Relaxed structures: P63mc GaN(11-20) on P2/c GdTaO4(001)

1 cell of GaN(11-20) on 1 of GdTaO4(001), with [0001] along [100]; the film is strained by −0.8% and −0.9% in the plane and +0.6% along its normal. The learned potential PET-MAD placed the film on the substrate, for up to three pairs of terminations. DFT then relaxed up to 6 Å on each side of the interface, with the rest of the substrate held and the rest of the film rigid, and the same atoms of each slab alone.

The interface (24 Ga, 7 Gd, 24 N, 28 O and 7 Ta atoms), relaxed in r2SCAN+rVV10:
90
Lattice="5.141 0 0 0 5.4617 0 0 0 50.4" pbc="T T F"
O 0.25 2.74 6.879
O 3.376 5.14 7.062
Ta 4.482 3.945 7.926
Gd 1.882 1.294 7.978
O 0.667 5.08 8.675
O 3.162 2.975 9.016
O 0.49 2.45 9.482
O 3.096 0.409 9.746
Ta 4.282 1.624 10.57
Gd 1.693 4.163 10.56
O 0.291 0.396 11.369
O 2.929 2.407 11.785
O 0.17 3.023 11.989
O 2.782 5.005 12.411
Gd 1.393 1.283 13.193
Ta 3.963 3.785 13.193
O 0.004 5.005 13.976
O 2.629 3.068 14.471
O 4.988 2.394 14.561
O 2.472 0.457 15.056
Ta 3.654 1.676 15.838
Gd 1.083 4.179 15.838
O 4.835 0.457 16.621
O 2.32 2.394 17.116
O 4.678 3.068 17.205
O 2.163 5.005 17.7
Gd 0.774 1.283 18.483
Ta 3.344 3.785 18.483
O 4.526 5.005 19.266
O 1.989 3.109 19.743
O 4.343 2.372 19.832
O 1.804 0.523 20.41
Ta 3.017 1.769 21.131
Gd 0.461 4.287 21.181
O 4.145 0.515 22.019
O 1.608 2.61 22.311
O 3.958 3.125 22.382
O 1.579 5.106 23.177
Gd 0.162 1.528 23.688
Ta 2.712 3.753 23.885
O 4.532 3.811 24.591
O 2.23 2.08 24.657
N 2.182 4.616 25.844
N 4.755 0.991 25.941
Ga 0.246 4.656 26.026
Ga 2.854 0.957 26.061
Ga 0.235 1.901 27.522
Ga 2.811 3.73 27.495
N 2.175 1.907 27.574
N 4.752 3.727 27.575
N 4.753 1.015 29.145
N 2.184 4.64 29.111
Ga 2.814 1.01 29.164
Ga 0.241 4.648 29.154
Ga 0.238 1.922 30.737
N 2.179 1.92 30.744
Ga 2.809 3.749 30.728
N 4.75 3.75 30.744
Ga 2.81 1.019 32.333
N 4.753 1.023 32.334
N 2.182 4.649 32.333
Ga 0.239 4.654 32.334
Ga 0.239 1.923 33.935
N 2.182 1.919 33.934
Ga 2.81 3.75 33.934
N 4.753 3.754 33.935
Ga 2.81 1.019 35.535
N 4.753 1.023 35.537
N 2.182 4.649 35.535
Ga 0.239 4.654 35.537
Ga 0.239 1.923 37.138
N 2.182 1.919 37.137
Ga 2.81 3.75 37.137
N 4.753 3.754 37.138
Ga 2.81 1.019 38.738
N 4.753 1.023 38.739
N 2.182 4.649 38.738
Ga 0.239 4.654 38.739
Ga 0.246 1.93 40.316
N 2.19 1.908 40.343
Ga 2.815 3.742 40.316
N 4.76 3.763 40.343
N 4.75 1.025 41.937
N 2.178 4.646 41.937
Ga 2.811 0.999 41.978
Ga 0.239 4.672 41.977
Ga 0.365 2.108 43.319
Ga 2.935 3.562 43.317
N 2.169 1.892 43.548
N 4.739 3.778 43.549

The strained slab of P63mc GaN(11-20) alone (24 Ga and 24 N atoms), relaxed in r2SCAN+rVV10:
48
Lattice="5.141 0 0 0 5.4617 0 0 0 30.72" pbc="T T F"
N 4.693 1.196 6.552
N 2.123 4.785 6.552
Ga 2.886 0.996 6.767
Ga 0.316 4.985 6.767
Ga 0.191 2.093 8.119
Ga 2.762 3.888 8.118
N 2.129 2.074 8.159
N 4.7 3.907 8.16
Ga 2.767 1.166 9.777
N 4.71 1.186 9.758
Ga 0.197 4.815 9.778
N 2.139 4.795 9.758
Ga 0.193 2.077 11.356
N 2.134 2.075 11.361
Ga 2.763 3.904 11.355
N 4.704 3.907 11.361
Ga 2.764 1.173 12.955
N 4.707 1.178 12.956
Ga 0.193 4.808 12.956
N 2.135 4.804 12.955
Ga 0.193 2.077 14.557
N 2.135 2.073 14.556
Ga 2.764 3.904 14.556
N 4.707 3.909 14.557
Ga 2.764 1.173 16.158
N 4.707 1.178 16.159
Ga 0.193 4.808 16.159
N 2.135 4.804 16.158
Ga 0.193 2.077 17.76
N 2.135 2.073 17.759
Ga 2.764 3.904 17.759
N 4.707 3.909 17.76
Ga 2.764 1.173 19.36
N 4.707 1.178 19.362
Ga 0.193 4.808 19.362
N 2.135 4.804 19.36
Ga 0.2 2.084 20.939
Ga 2.769 3.897 20.938
N 2.143 2.063 20.965
N 4.713 3.917 20.965
Ga 2.765 1.154 22.6
N 4.704 1.179 22.56
Ga 0.193 4.827 22.599
N 2.132 4.801 22.559
Ga 0.319 2.263 23.941
Ga 2.889 3.717 23.939
N 2.123 2.046 24.171
N 4.692 3.932 24.171
